Relaxed structures from a DFT study of interstitial O near the interface of HfO2/SiO2 on Si(001)

They can include metastable forms and reference structures, such as a clean host or a free molecule. Learned potentials proposed many of the starting structures, and made any amorphous part.

A periodic cell (H4Hf33O131Si122), relaxed in r2SCAN:
290
Lattice="10.8885 0 0 0 10.8885 0 1.0762 -0.3654 37.9438" pbc="T T T"
O 2.867 2.725 0.132
O 8.359 8.079 0.182
Si 9.491 9.246 0.237
Si 4.062 3.835 0.268
Si 2.084 7.047 0.323
Si 1.614 1.715 0.404
Si 4.158 9.384 0.405
Si 7.537 1.749 0.529
Si 7.229 6.948 0.476
Si 9.208 3.533 0.568
Si 0.323 8.141 1.464
Si 2.85 0.029 1.601
Si 5.699 2.726 1.605
Si 8.504 -0.015 1.701
Si 3.068 5.457 1.7
Si 5.67 8.179 1.733
Si 0.122 2.74 1.842
Si 8.347 5.347 1.751
Si 9.903 6.746 2.875
Si 4.307 1.345 2.966
Si 1.604 4.135 3.044
Si 1.549 9.511 2.986
Si 7.071 9.529 3.05
Si 6.96 4.041 3.095
Si 4.374 6.799 3.124
Si 9.803 1.264 3.176
Si 8.552 8.102 4.228
Si 5.651 -0.006 4.396
Si 2.958 2.719 4.366
Si 8.366 2.67 4.42
Si 0.257 5.465 4.408
Si 2.926 8.181 4.39
Si 5.674 5.391 4.463
Si 0.262 10.812 4.493
Si 7.319 6.615 5.56
Si 9.792 4.033 5.738
Si 1.596 1.382 5.777
Si 6.981 1.359 5.783
Si 4.263 4.082 5.798
Si 1.567 6.843 5.775
Si 9.721 9.468 5.782
Si 4.197 9.62 5.785
O 6.609 7.744 6.476
Si 8.333 -0.02 7.12
Si 0.226 2.714 7.136
Si 5.634 2.732 7.141
Si 8.477 5.358 7.137
Si 2.91 5.484 7.132
Si 2.897 0.073 7.191
Si 11.089 8.161 7.159
Si 5.453 8.445 7.367
Si 4.285 1.427 8.548
Si 9.687 1.368 8.473
Si 1.538 4.147 8.493
Si 6.986 4.104 8.488
Si 9.707 6.832 8.522
Si 1.532 9.55 8.515
Si 4.214 6.841 8.557
Si 6.967 9.693 8.639
Si 11.021 0.002 9.846
Si 8.323 2.733 9.859
Si 2.925 2.83 9.855
Si 5.634 5.481 9.864
Si 11.065 5.484 9.889
Si 2.888 8.218 9.913
Si 8.32 8.209 9.881
Si 5.646 0.146 9.978
Si 1.536 1.407 11.084
Si 9.662 4.112 11.202
Si 6.963 6.846 11.242
Si 4.319 9.574 11.235
Si 4.298 4.146 11.287
Si 1.53 6.854 11.259
Si 9.667 9.56 11.282
Si 7.008 1.445 11.36
Si 2.93 0.121 12.435
Si 11.037 2.684 12.446
Si 8.315 5.488 12.592
Si 2.937 5.55 12.622
Si 11.061 8.208 12.617
Si 8.301 -0.004 12.721
Si 5.647 2.796 12.714
Si 5.656 8.214 12.656
Si 1.505 4.069 13.726
Si 1.63 9.642 13.777
Si 9.764 1.355 13.948
Si 4.251 1.347 13.959
Si 9.694 6.84 13.966
Si 6.992 4.174 14.074
Si 4.224 6.95 14.069
Si 6.976 9.518 14.183
Si 2.595 2.548 15.091
Si 10.917 5.211 15.095
Si 0.529 0.218 15.2
Si 8.708 2.999 15.211
Si 3.248 8.803 15.241
Si 5.82 5.811 15.347
Si 5.064 10.432 15.267
Si 8.209 7.882 15.492
O 1.538 1.426 15.646
O 9.832 4.106 15.706
O 7.009 6.828 15.819
H 0.828 5.838 16.171
O 3.034 3.371 16.422
O 8.158 2.21 16.533
O 11.173 10.278 16.6
H 5.336 -0.026 16.669
O 5.072 5.44 16.746
O 2.46 8.67 16.706
O 8.894 8.135 16.972
Si 1.261 9.383 17.561
O 6.446 3.574 17.898
Si 7.832 2.744 18.026
Si 2.568 3.409 17.971
O 10.007 5.938 17.993
O 1.042 3.997 18.089
Si 5.285 4.673 18.143
Si 9.765 7.528 18.21
O 11.204 8.268 18.253
O 9.195 3.501 18.519
O 2.668 1.919 18.569
O 3.8 4.235 18.663
Si 10.476 4.522 18.654
O 1.954 10.279 18.716
O 7.42 1.531 18.985
O 5.931 5.596 19.308
Si 2.063 0.786 19.533
O 8.979 7.755 19.64
O 0.564 1.311 19.899
O 6.662 10.088 19.987
O 10.709 4.779 20.223
Si 7.526 0.563 20.261
O 9.125 0.281 20.427
Si 6.379 5.206 20.817
O 2.933 0.608 20.878
Si 10.382 1.055 21.056
O 7.823 4.548 21.085
Si 9.187 8.009 21.233
Hf 5.994 8.818 21.318
O 5.279 4.169 21.443
O 6.379 6.679 21.519
O 10.361 8.969 21.582
O 7.079 1.221 21.658
O 3.248 5.772 21.662
Hf 9.71 4.483 21.833
O 10.023 2.437 21.903
O 4.143 8.246 21.884
O 9.315 6.6 22.088
O 1.544 7.711 22.148
O 7.851 8.592 22.066
O 2.844 3.157 22.173
Si 3.882 4.38 22.195
O 11.031 0.295 22.335
Si 3.007 7.199 22.369
O 5.381 10.296 22.578
Hf 3.148 1.048 22.792
O 11.288 4.828 23.146
Hf 0.686 9.248 23.122
Hf 7.577 6.653 23.34
O 2.577 9.97 23.287
Hf 6.574 0.86 23.543
O 4.901 1.975 23.589
O 1.585 1.822 23.733
O 6.466 5.021 23.817
O 3.833 4.617 23.851
Hf 10.429 1.55 23.959
O 8.404 1.994 24.01
O 8.855 4.878 23.952
O 3.34 7.221 24.044
O 5.874 7.629 24.044
Hf 4.431 9.206 24.125
Hf 1.841 3.838 24.172
Hf 10.427 6.044 24.733
O 11.459 7.839 24.657
O 10.63 10.61 24.73
O 8.729 7.466 24.791
O 6.219 10.154 24.89
Hf 7.499 3.618 25.009
Hf 5.036 5.934 24.982
O 3.716 0.344 25.055
O 10.996 3.084 25.257
O 1.376 5.49 25.466
O 6.578 1.678 25.551
Hf 4.54 2.208 25.725
O 2.714 3.018 25.896
O 5.585 4.02 25.926
Hf 2.153 7.325 26.005
O 3.714 8.78 26.029
O 6.701 6.274 26.319
O 3.756 6.031 26.504
O 8.601 9.775 26.523
O 9.788 5.999 26.608
Hf 6.815 -0.243 26.756
O 1.453 0.78 26.841
Hf 8.296 7.591 26.785
Hf 10.519 10.425 26.784
O 7.995 3.76 26.902
O 1.277 9.123 26.864
Hf 3.018 10.479 26.902
O 9.923 1.457 27.026
Hf 0.937 2.719 27.152
O 4.689 0.889 27.351
O 6.493 8.814 27.549
Hf 6.507 4.916 27.887
O 9.969 7.946 28.021
O 1.943 6.908 28.067
O 7.267 1.133 28.189
O 10.388 3.915 28.199
O 2.239 3.793 28.313
Hf 8.875 2.496 28.372
O 4.904 3.662 28.444
Hf 3.374 5.474 28.485
O 8.02 6.171 28.546
Hf 9.952 5.855 28.747
O 5.221 6.386 28.84
O 2.769 9.723 28.86
O 10.619 10.336 28.867
Hf 0.832 8.513 28.971
Hf 5.598 1.879 29.199
O 0.927 1.868 29.339
O 7.298 3.47 29.398
Hf 5.764 8.324 29.379
O 5.41 10.481 29.651
O 3.729 1.505 29.891
O 11.07 6.934 30.107
Hf 2.359 2.969 30.193
O 9.28 1.881 30.265
O 2.911 5.108 30.373
O 7.379 8.189 30.357
Hf 3.607 10.361 30.513
Hf 10.901 0.49 30.576
O 9.537 4.663 30.736
O 4.403 8.467 30.877
O 0.922 9.36 30.877
O 5.852 2.498 31.23
Hf 7.929 3.242 31.386
O 1.943 0.855 31.599
O 1.057 3.687 31.643
Si 7.71 8.398 31.924
Si 10.577 4.5 31.953
O 3.504 3.376 32.065
O 7.073 4.925 32.066
Hf 11.166 7.863 32.128
O 2.397 7.206 32.242
O 9.173 7.844 32.191
O 9.881 0.084 32.262
O 7.458 9.949 32.281
Hf 2.514 5.18 32.448
Si 4.832 2.591 32.505
O 7.81 1.702 32.617
O 11.235 5.811 32.616
O 6.503 7.586 32.749
O 3.209 9.831 32.685
Si 8.405 0.238 32.899
O 4.26 1.107 32.873
O 4.727 5.938 32.936
Hf 4.058 7.947 32.942
Si 2.746 0.467 32.984
O 9.764 3.584 33.057
Si 6.377 5.933 33.084
O 5.448 3.3 33.839
O 11.205 8.704 33.921
O 1.929 0.763 34.309
O 2.437 5.192 34.408
O 8.258 0.043 34.52
O 7.189 5.826 34.496
Si 9.988 3.422 34.718
O 3.413 7.617 34.797
O 11.516 2.869 35.055
O 8.798 2.484 35.243
O 9.266 7.447 35.227
O 3.495 2.523 35.32
O 9.637 4.892 35.279
Si 1.963 1.942 35.434
Si 5.123 2.779 35.366
Si 2.45 6.447 35.424
Si 10.761 8.123 35.35
Si 7.82 1.215 35.54
O 6.208 1.551 35.515
Si 8.488 6.045 35.461
O 11.833 6.971 35.732
O 5.452 3.787 36.606
O 10.804 9.214 36.584
O 1.875 1.253 36.9
O 2.91 5.877 36.875
O 8.182 0.73 37.028
O 7.864 5.987 36.961
H 10.786 3.583 37.187
H 5.901 9.63 37.168
O 4.201 7.861 37.819

A periodic cell (H4Hf33O131Si122), relaxed in r2SCAN:
290
Lattice="10.8885 0 0 0 10.8885 0 1.0762 -0.3654 37.9438" pbc="T T T"
O 2.887 2.761 0.12
O 8.361 8.148 0.175
Si 9.502 9.307 0.228
Si 4.061 3.895 0.257
Si 2.068 7.089 0.335
Si 1.625 1.764 0.402
Si 4.159 9.424 0.388
Si 7.548 1.843 0.538
Si 7.241 7.007 0.475
Si 9.223 3.619 0.579
Si 0.314 8.194 1.48
Si 2.871 0.082 1.588
Si 5.716 2.843 1.615
Si 8.53 0.068 1.676
Si 3.061 5.499 1.702
Si 5.677 8.233 1.723
Si 0.139 2.803 1.838
Si 8.351 5.423 1.775
Si 4.314 1.44 2.928
Si 9.882 6.824 2.917
Si 1.576 9.558 2.979
Si 7.088 9.621 3.002
Si 1.599 4.19 3.062
Si 6.956 4.155 3.145
Si 4.381 6.839 3.107
Si 9.818 1.333 3.176
Si 8.536 8.226 4.249
Si 5.681 0.103 4.319
Si 2.977 2.777 4.365
Si 8.378 2.75 4.42
Si 0.248 5.523 4.428
Si 2.954 8.212 4.379
Si 0.306 -0.013 4.468
Si 5.684 5.529 4.535
Si 7.219 6.916 5.655
Si 4.331 9.636 5.685
Si 1.644 1.402 5.781
Si 7.011 1.41 5.764
Si 4.277 4.128 5.812
Si 9.749 4.127 5.774
Si 1.596 6.865 5.79
Si 9.785 9.537 5.767
Si 5.927 8.409 6.896
Si 8.42 0.057 7.08
Si 0.204 2.719 7.121
Si 5.644 2.747 7.135
Si 8.386 5.493 7.147
Si 2.975 0.025 7.152
Si 2.812 5.389 7.16
Si 0.214 8.173 7.155
O 5.184 7.248 7.746
Si 4.319 1.39 8.524
Si 9.732 1.377 8.478
Si 1.501 4.057 8.522
Si 6.979 4.113 8.499
Si 9.746 6.819 8.533
Si 1.583 9.525 8.495
Si 7.106 9.64 8.482
Si 4.085 6.554 8.713
Si 11.047 -0.04 9.829
Si 8.329 2.711 9.842
Si 5.688 0.019 9.86
Si 2.933 2.75 9.859
Si 11.067 5.431 9.899
Si 2.886 8.159 9.92
Si 8.341 8.169 9.863
Si 5.593 5.316 9.993
Si 1.545 1.345 11.097
Si 9.658 4.07 11.21
Si 6.952 6.798 11.223
Si 4.35 9.515 11.2
Si 7.012 1.347 11.293
Si 1.535 6.792 11.27
Si 9.685 9.509 11.271
Si 4.277 3.999 11.378
Si 2.962 0.056 12.423
Si 11.04 2.635 12.444
Si 8.311 5.449 12.586
Si 2.936 5.481 12.64
Si 5.66 8.162 12.648
Si 11.07 8.153 12.619
Si 8.313 -0.057 12.701
Si 5.665 2.658 12.73
Si 1.5 4.01 13.741
Si 1.654 9.581 13.768
Si 9.766 1.303 13.942
Si 4.261 1.257 13.989
Si 9.7 6.788 13.964
Si 6.995 4.103 14.053
Si 4.23 6.893 14.063
Si 6.982 9.461 14.171
Si 2.602 2.488 15.094
Si 10.915 5.159 15.101
Si 0.539 0.161 15.185
Si 8.711 2.947 15.209
Si 5.824 5.746 15.332
Si 3.254 8.735 15.25
Si 5.074 10.348 15.288
Si 8.213 7.826 15.484
O 1.54 1.369 15.646
O 9.826 4.058 15.713
O 7.024 6.754 15.797
H 0.823 5.792 16.175
O 3.035 3.32 16.423
O 8.155 2.166 16.533
O 11.175 10.216 16.58
H 5.355 -0.119 16.691
O 5.073 5.394 16.735
O 2.461 8.613 16.715
O 8.885 8.088 16.969
Si 1.259 9.336 17.558
O 6.454 3.548 17.898
Si 7.834 2.709 18.024
Si 2.569 3.37 17.972
O 10.001 5.899 17.995
O 1.044 3.963 18.09
Si 5.287 4.64 18.139
Si 9.759 7.489 18.209
O 11.198 8.227 18.253
O 9.201 3.458 18.521
O 2.664 1.882 18.573
O 3.802 4.198 18.658
Si 10.477 4.484 18.655
O 1.943 10.245 18.71
O 7.413 1.5 18.984
O 5.925 5.57 19.303
Si 2.052 0.75 19.534
O 8.975 7.727 19.64
O 11.441 1.279 19.897
O 6.653 10.066 19.992
O 10.707 4.747 20.224
Si 7.516 0.541 20.265
O 9.115 0.259 20.436
Si 6.373 5.189 20.814
O 2.918 0.578 20.882
Si 10.374 1.035 21.059
O 7.818 4.532 21.084
Si 9.183 7.99 21.23
Hf 5.986 8.799 21.325
O 5.274 4.154 21.446
O 6.372 6.662 21.515
O 10.357 8.953 21.58
O 7.069 1.206 21.658
O 3.242 5.758 21.667
Hf 9.704 4.466 21.834
O 10.016 2.42 21.902
O 4.132 8.233 21.882
O 9.312 6.582 22.088
O 7.847 8.573 22.064
O 2.839 3.143 22.173
Si 3.877 4.366 22.198
O 1.535 7.695 22.154
O 11.022 0.28 22.341
Si 3 7.185 22.372
O 5.375 10.282 22.582
Hf 3.139 1.035 22.794
O 11.28 4.816 23.147
Hf 0.678 9.235 23.124
Hf 7.572 6.641 23.338
O 2.569 9.956 23.292
Hf 6.566 0.851 23.544
O 4.894 1.964 23.587
O 1.577 1.813 23.735
O 6.458 5.012 23.82
O 3.828 4.603 23.855
Hf 10.422 1.541 23.962
O 8.397 1.986 24.01
O 8.848 4.868 23.955
O 3.335 7.21 24.047
O 5.867 7.622 24.038
Hf 4.424 9.197 24.129
Hf 1.833 3.829 24.174
Hf 10.42 6.036 24.734
O 11.45 7.832 24.661
O 10.623 10.603 24.736
O 8.721 7.459 24.789
O 6.208 10.149 24.896
Hf 7.492 3.611 25.013
Hf 5.028 5.928 24.984
O 3.705 0.341 25.054
O 10.989 3.076 25.26
O 1.369 5.483 25.466
O 6.57 1.675 25.551
Hf 4.531 2.206 25.721
O 2.705 3.013 25.9
O 5.577 4.016 25.932
Hf 2.145 7.321 26.009
O 3.705 8.776 26.031
O 6.691 6.277 26.32
O 3.75 6.028 26.507
O 8.59 9.777 26.523
O 9.781 6.001 26.608
Hf 6.806 -0.239 26.76
O 1.444 0.78 26.848
Hf 8.289 7.594 26.783
Hf 10.51 10.424 26.791
O 7.987 3.763 26.904
O 1.271 9.125 26.865
Hf 3.009 10.479 26.901
O 9.914 1.457 27.032
Hf 0.931 2.72 27.158
O 4.68 0.895 27.351
O 6.484 8.819 27.554
Hf 6.502 4.923 27.891
O 9.966 7.955 28.014
O 1.935 6.909 28.068
O 7.258 1.139 28.192
O 10.381 3.92 28.2
O 2.233 3.799 28.317
Hf 8.868 2.502 28.375
O 4.897 3.675 28.455
Hf 3.372 5.479 28.491
O 8.016 6.181 28.546
Hf 9.948 5.862 28.747
O 5.218 6.396 28.846
O 2.764 9.726 28.86
O 10.611 10.341 28.874
Hf 0.828 8.521 28.972
Hf 5.59 1.886 29.203
O 0.92 1.874 29.345
O 7.294 3.48 29.4
Hf 5.761 8.336 29.386
O 5.401 10.492 29.655
O 3.721 1.514 29.895
O 11.062 6.947 30.107
Hf 2.351 2.978 30.198
O 9.273 1.89 30.27
O 2.899 5.121 30.377
O 7.378 8.219 30.364
Hf 3.595 10.37 30.515
Hf 10.894 0.5 30.582
O 9.534 4.676 30.733
O 4.396 8.479 30.881
O 0.924 9.372 30.878
O 5.847 2.511 31.232
Hf 7.924 3.256 31.39
O 1.939 0.869 31.604
O 1.051 3.697 31.649
Si 7.71 8.418 31.933
Si 10.574 4.515 31.951
O 3.5 3.391 32.066
O 7.072 4.941 32.07
Hf 11.165 7.876 32.128
O 2.395 7.22 32.248
O 9.172 7.858 32.195
O 9.878 0.104 32.275
O 7.459 9.965 32.309
Si 4.829 2.608 32.507
Hf 2.511 5.195 32.455
O 7.804 1.72 32.623
O 11.233 5.825 32.615
O 6.5 7.603 32.749
O 3.207 9.848 32.69
Si 8.404 0.26 32.918
O 4.257 1.127 32.882
O 4.725 5.955 32.942
Hf 4.056 7.963 32.946
Si 2.743 0.485 32.99
O 9.756 3.606 33.056
Si 6.376 5.95 33.089
O 5.444 3.328 33.834
O 11.209 8.731 33.914
O 1.927 0.789 34.314
O 2.433 5.217 34.416
O 8.257 0.084 34.542
O 7.192 5.853 34.5
Si 9.983 3.456 34.717
O 3.412 7.64 34.802
O 11.507 2.897 35.057
O 8.784 2.534 35.245
O 9.267 7.487 35.225
O 3.487 2.561 35.315
O 9.644 4.933 35.269
Si 10.764 8.158 35.346
Si 1.958 1.974 35.434
Si 5.114 2.82 35.364
Si 2.445 6.474 35.43
O 6.197 1.591 35.521
Si 8.493 6.082 35.46
Si 7.81 1.264 35.551
O 11.828 7.001 35.732
O 5.444 3.842 36.592
O 10.82 9.258 36.572
O 1.875 1.294 36.904
O 2.899 5.914 36.888
O 7.883 6.026 36.965
O 8.168 0.81 37.05
H 5.894 9.645 37.133
H 10.793 3.689 37.201
O 4.182 7.905 37.831

A periodic cell (H4Hf33O131Si122), relaxed in HSE06:
290
Lattice="10.8885 0 0 0 10.8885 0 1.0762 -0.3654 37.9438" pbc="T T T"
O 2.837 2.76 0.146
O 8.292 8.136 0.198
Si 9.438 9.286 0.248
Si 4.016 3.881 0.274
Si 1.581 1.757 0.41
Si 1.984 7.08 0.363
Si 4.082 9.418 0.411
Si 7.168 7 0.477
Si 7.493 1.817 0.568
Si 9.16 3.592 0.608
Si 0.217 8.171 1.524
Si 2.81 0.085 1.603
Si 5.658 2.815 1.637
Si 8.468 0.036 1.705
Si 3.01 5.491 1.702
Si 5.61 8.223 1.731
Si 0.086 2.782 1.846
Si 8.266 5.405 1.768
Si 4.252 1.424 2.95
Si 9.734 6.819 2.951
Si 1.504 9.563 2.971
Si 7.011 9.598 3.034
Si 1.544 4.187 3.052
Si 4.324 6.827 3.113
Si 9.768 1.313 3.184
Si 6.91 4.124 3.151
Si 5.615 0.085 4.341
Si 2.886 8.223 4.347
Si 8.336 2.725 4.432
Si 2.92 2.776 4.364
Si 0.146 5.508 4.374
Si 8.377 8.182 4.353
Si 0.242 -0.03 4.483
Si 5.628 5.491 4.519
Si 1.469 6.889 5.681
Si 4.257 9.616 5.692
Si 1.595 1.407 5.767
Si 6.959 1.392 5.776
Si 4.236 4.122 5.798
Si 9.72 4.113 5.764
Si 7.036 6.852 5.797
Si 9.704 9.523 5.774
Si 2.787 5.522 7.004
Si 5.639 8.285 7.045
Si 8.347 0.016 7.106
Si 2.941 0.056 7.134
Si 0.217 2.754 7.126
Si 5.628 2.761 7.147
Si 11.062 8.185 7.135
Si 8.384 5.462 7.164
Si 4.057 7.033 8.241
Si 9.745 1.347 8.463
Si 4.324 1.381 8.516
Si 7.103 3.994 8.513
Si 1.586 4.136 8.479
Si 9.755 6.808 8.525
Si 7.024 9.544 8.492
Si 1.522 9.588 8.457
O 4.837 5.976 9.173
Si 11.059 -0.01 9.832
Si 2.994 2.793 9.837
Si 2.879 8.272 9.817
Si 5.707 0.023 9.859
Si 8.419 2.646 9.875
Si 11.114 5.441 9.872
Si 8.376 8.16 9.868
Si 5.895 5.187 10.097
Si 1.607 1.367 11.065
Si 9.734 4.064 11.202
Si 1.629 6.803 11.187
Si 4.379 9.514 11.174
Si 7.061 1.314 11.298
Si 7.097 6.78 11.297
Si 9.734 9.505 11.259
Si 4.387 3.965 11.388
Si 3.016 0.065 12.402
Si 11.107 2.63 12.43
Si 8.436 5.428 12.634
Si 3.022 5.487 12.579
Si 5.702 8.146 12.618
Si 11.154 8.14 12.568
Si 8.361 -0.082 12.697
Si 5.736 2.621 12.751
Si 1.583 4.019 13.693
Si 1.708 9.584 13.734
Si 9.816 1.297 13.914
Si 4.317 1.235 13.992
Si 7.066 4.087 14.049
Si 9.816 6.792 13.973
Si 4.285 6.884 14.04
Si 7.026 9.438 14.148
Si 0.589 0.16 15.146
Si 2.655 2.49 15.064
Si 11.012 5.144 15.091
Si 8.783 2.941 15.197
Si 3.301 8.726 15.219
Si 5.888 5.737 15.306
Si 5.126 10.32 15.273
Si 8.277 7.817 15.46
O 1.578 1.38 15.588
O 9.91 4.045 15.673
O 7.101 6.731 15.752
H 0.923 5.732 16.186
O 3.05 3.32 16.402
O 8.228 2.166 16.524
O 11.233 10.226 16.545
H 5.409 -0.159 16.677
O 5.137 5.396 16.711
O 2.505 8.618 16.682
O 8.924 8.09 16.952
Si 1.309 9.346 17.526
O 6.5 3.542 17.863
Si 7.883 2.714 18.005
Si 2.6 3.376 17.952
O 10.059 5.917 17.981
O 1.086 3.982 18.099
Si 5.334 4.632 18.11
Si 9.806 7.504 18.191
O 11.241 8.246 18.222
O 9.235 3.485 18.499
O 2.678 1.892 18.561
O 3.849 4.191 18.619
Si 10.515 4.502 18.648
O 1.989 10.254 18.679
O 7.461 1.514 18.974
O 5.96 5.55 19.287
Si 2.073 0.753 19.513
O 9.03 7.743 19.623
O 0.567 1.255 19.879
O 6.665 10.083 19.973
O 10.715 4.755 20.219
Si 7.534 0.55 20.252
O 9.128 0.261 20.441
Si 6.376 5.189 20.81
O 2.933 0.594 20.864
Si 10.393 1.034 21.048
O 7.815 4.539 21.104
Si 9.198 7.99 21.219
Hf 5.991 8.806 21.296
O 5.266 4.171 21.441
O 6.364 6.666 21.498
O 7.075 1.21 21.642
O 10.351 8.955 21.613
O 3.241 5.775 21.672
Hf 9.71 4.472 21.826
O 10.035 2.42 21.886
O 4.145 8.243 21.877
O 7.847 8.56 22.03
O 9.314 6.582 22.072
O 2.841 3.164 22.174
Si 3.876 4.385 22.198
O 1.551 7.72 22.151
O 11.044 0.289 22.332
Si 3.011 7.205 22.371
O 5.411 10.269 22.577
Hf 3.128 1.052 22.776
Hf 0.693 9.249 23.128
O 11.268 4.818 23.152
Hf 7.57 6.645 23.32
O 2.589 9.974 23.282
Hf 6.572 0.86 23.527
O 4.885 1.951 23.57
O 1.577 1.836 23.723
O 6.461 5.024 23.828
Hf 10.429 1.559 23.945
O 3.83 4.616 23.852
O 8.846 4.879 23.947
O 8.399 2.002 24.001
O 3.342 7.227 24.043
O 5.872 7.623 24.04
Hf 4.437 9.208 24.124
Hf 1.834 3.846 24.179
Hf 10.414 6.05 24.728
O 11.452 7.845 24.66
O 10.629 10.629 24.732
O 8.715 7.454 24.779
O 6.208 10.17 24.896
Hf 7.491 3.624 25.015
Hf 5.032 5.935 24.99
O 3.701 0.351 25.063
O 10.994 3.078 25.258
O 6.566 1.694 25.526
O 1.364 5.501 25.457
Hf 4.527 2.207 25.703
O 2.704 3.023 25.895
O 5.575 4.025 25.933
Hf 2.146 7.333 26.009
O 3.697 8.792 26.023
O 6.684 6.289 26.329
O 3.744 6.043 26.508
O 8.597 9.784 26.518
O 9.775 6.014 26.604
Hf 6.816 -0.226 26.755
Hf 8.29 7.598 26.779
Hf 10.516 10.445 26.786
O 1.445 0.79 26.856
O 7.974 3.773 26.91
O 1.27 9.139 26.869
Hf 3.008 10.489 26.906
O 9.917 1.473 27.044
Hf 0.925 2.727 27.16
O 4.679 0.918 27.345
O 6.492 8.844 27.561
Hf 6.498 4.937 27.897
O 9.965 7.952 28.015
O 1.932 6.919 28.064
O 7.247 1.158 28.183
O 10.374 3.932 28.2
O 2.227 3.803 28.32
Hf 8.86 2.516 28.378
O 4.895 3.703 28.47
Hf 3.368 5.484 28.492
O 8.014 6.193 28.543
Hf 9.946 5.876 28.743
O 5.205 6.418 28.846
O 2.762 9.735 28.869
O 10.609 10.345 28.866
Hf 0.822 8.529 28.971
Hf 5.58 1.899 29.2
O 0.907 1.886 29.357
O 7.284 3.484 29.407
Hf 5.752 8.357 29.388
O 5.388 10.509 29.648
O 3.713 1.53 29.896
O 11.053 6.956 30.106
Hf 2.339 2.991 30.203
O 9.254 1.889 30.266
O 2.878 5.125 30.374
O 7.363 8.242 30.372
Hf 3.591 10.389 30.521
Hf 10.877 0.503 30.579
O 9.53 4.665 30.756
O 4.4 8.508 30.895
O 0.895 9.378 30.877
O 5.841 2.508 31.241
Hf 7.914 3.26 31.395
O 1.928 0.869 31.602
O 1.05 3.705 31.666
Si 7.702 8.429 31.937
Si 10.571 4.515 31.971
O 3.498 3.408 32.058
O 7.055 4.941 32.077
Hf 11.15 7.883 32.133
O 9.161 7.865 32.188
O 9.867 0.114 32.274
O 2.389 7.234 32.254
O 7.455 9.971 32.325
Si 4.815 2.613 32.508
Hf 2.507 5.209 32.457
O 7.807 1.727 32.63
O 11.232 5.833 32.611
O 3.195 9.861 32.696
O 6.497 7.609 32.75
Si 8.4 0.268 32.926
O 4.233 1.137 32.876
O 4.719 5.974 32.943
Si 2.724 0.493 32.991
Hf 4.046 7.977 32.956
O 9.763 3.616 33.086
Si 6.367 5.96 33.087
O 5.417 3.321 33.845
O 11.171 8.732 33.924
O 1.904 0.803 34.309
O 2.427 5.237 34.417
O 8.251 0.09 34.549
O 7.176 5.857 34.497
Si 9.973 3.458 34.744
O 3.407 7.649 34.812
O 11.497 2.904 35.087
O 9.247 7.475 35.238
O 3.472 2.543 35.331
O 8.784 2.522 35.263
O 9.611 4.925 35.302
Si 1.941 1.969 35.445
Si 5.096 2.807 35.373
Si 2.433 6.488 35.434
Si 10.738 8.156 35.357
O 6.189 1.59 35.52
Si 8.465 6.079 35.471
Si 7.8 1.262 35.562
O 11.816 7.014 35.726
O 5.415 3.815 36.613
O 10.775 9.237 36.598
O 1.853 1.278 36.905
O 2.857 5.926 36.9
O 7.824 6.034 36.96
O 8.135 0.808 37.064
H 5.81 9.616 37.143
H 10.717 3.637 37.219
O 4.068 7.927 37.889
